Relaxed surfaces of CuRhO2 (R-3m)

Miller indices refer to the conventional cell with roughly a = 3.1 Å, c = 17.1 Å. A slab's termination, or an adsorbate's site, needn't be the most stable one. Unless it was free, the lattice is the bulk crystal's, which may come from another functional.

A (01-12) slab with H2O added as an adsorbate (Cu6H2O13Rh6), relaxed in r2SCAN with the first 8 atoms held:
27
Lattice="-6.1708 0 0 -3.0854 -5.9473 0 0 0 20.5324" pbc="T T F"
O -6.173 -3.327 6.039
O -3.086 -3.326 6.038
Rh -7.716 -4.5 6.497
Rh -4.629 -4.499 6.497
Cu -6.175 -1.64 6.655
Cu -3.084 -1.639 6.658
O -6.172 -5.799 7.011
O -3.087 -5.801 7.011
O -7.721 -4.15 8.459
O -4.636 -4.158 8.459
Cu -1.531 -2.366 8.906
Rh -6.175 -5.367 9.02
Rh -3.1 -5.377 9
Cu -4.654 -2.384 8.999
O -1.551 -0.646 9.532
O -4.622 -0.633 9.594
O -6.189 -4.901 11.021
O -3.132 -4.947 11.01
Cu -6.186 -3.11 11.396
Cu -3.134 -3.201 11.494
Rh -4.698 -0.208 11.564
Rh -1.554 -0.216 11.585
O -6.189 -1.422 12.036
O -3.12 -1.463 12.144
H -2.992 -1.342 13.106
O -4.774 -5.645 13.48
H -0.925 -0.087 13.927

A (01-12) slab with NH3 added as an adsorbate (Cu6H3NO12Rh6), relaxed in r2SCAN with the first 8 atoms held:
28
Lattice="-6.1708 0 0 -3.0854 -5.9473 0 0 0 20.5324" pbc="T T F"
O -6.173 -3.327 6.039
O -3.086 -3.326 6.038
Rh -7.716 -4.5 6.497
Rh -4.629 -4.499 6.497
Cu -6.175 -1.64 6.655
Cu -3.084 -1.639 6.658
O -6.172 -5.799 7.011
O -3.087 -5.801 7.011
O -7.715 -4.153 8.457
O -4.628 -4.158 8.46
Cu -1.545 -2.376 8.945
Rh -6.167 -5.369 9.011
Rh -3.091 -5.369 9.011
Cu -4.626 -2.385 8.998
O -4.628 -0.624 9.563
O -1.545 -0.647 9.567
O -6.164 -4.926 11.018
O -3.09 -4.924 11.017
Cu -6.174 -3.137 11.387
Cu -3.078 -3.134 11.39
Rh -4.626 -0.287 11.531
Rh -1.54 -0.241 11.577
O -6.158 -1.456 12.04
O -3.095 -1.453 12.045
N -4.598 -5.668 13.565
H -4.439 -4.676 13.716
H -0.757 -0.264 13.976
H -2.395 -0.002 13.983

A (01-12) slab with NH3 added as an adsorbate (Cu6H3NO12Rh6), relaxed in r2SCAN with the first 8 atoms held:
28
Lattice="-6.1708 0 0 -3.0854 -5.9473 0 0 0 20.5324" pbc="T T F"
O -6.173 -3.327 6.039
O -3.086 -3.326 6.038
Rh -7.716 -4.5 6.497
Rh -4.629 -4.499 6.497
Cu -6.175 -1.64 6.655
Cu -3.084 -1.639 6.658
O -6.172 -5.799 7.011
O -3.087 -5.801 7.011
O -4.62 -4.154 8.457
O -7.712 -4.146 8.458
Cu -1.573 -2.358 8.886
Rh -6.159 -5.37 8.999
Rh -3.084 -5.367 9.017
Cu -4.591 -2.376 8.983
O -1.545 -0.642 9.512
O -4.631 -0.629 9.588
O -6.123 -4.948 11.015
O -3.065 -4.907 11.021
Cu -3.061 -3.114 11.378
Cu -6.131 -3.206 11.502
Rh -4.555 -0.223 11.56
Rh -1.524 -0.225 11.591
O -3.065 -1.435 12.029
O -6.116 -1.477 12.136
H -6.352 -1.229 13.084
N -4.388 -5.838 13.55
H -4.153 -4.87 13.751
H -2.154 -0.104 14.066

A (01-12) slab with NH3 added as an adsorbate (Cu6H3NO12Rh6), relaxed in r2SCAN with the first 8 atoms held:
28
Lattice="-6.1708 0 0 -3.0854 -5.9473 0 0 0 20.5324" pbc="T T F"
O -6.173 -3.327 6.039
O -3.086 -3.326 6.038
Rh -7.716 -4.5 6.497
Rh -4.629 -4.499 6.497
Cu -6.175 -1.64 6.655
Cu -3.084 -1.639 6.658
O -6.172 -5.799 7.011
O -3.087 -5.801 7.011
O -7.715 -4.155 8.457
O -4.629 -4.159 8.46
Cu -1.545 -2.378 8.946
Rh -6.167 -5.369 9.012
Rh -3.091 -5.37 9.012
Cu -4.628 -2.386 8.997
O -4.629 -0.624 9.564
O -1.544 -0.648 9.567
O -6.164 -4.929 11.019
O -3.093 -4.929 11.019
Cu -6.187 -3.14 11.39
Cu -3.07 -3.139 11.39
Rh -4.628 -0.286 11.532
Rh -1.543 -0.249 11.577
O -6.158 -1.458 12.041
O -3.099 -1.458 12.042
N -4.622 -5.684 13.567
H -4.613 -4.682 13.732
H -2.365 -0.154 13.983
H -0.709 -0.167 13.972
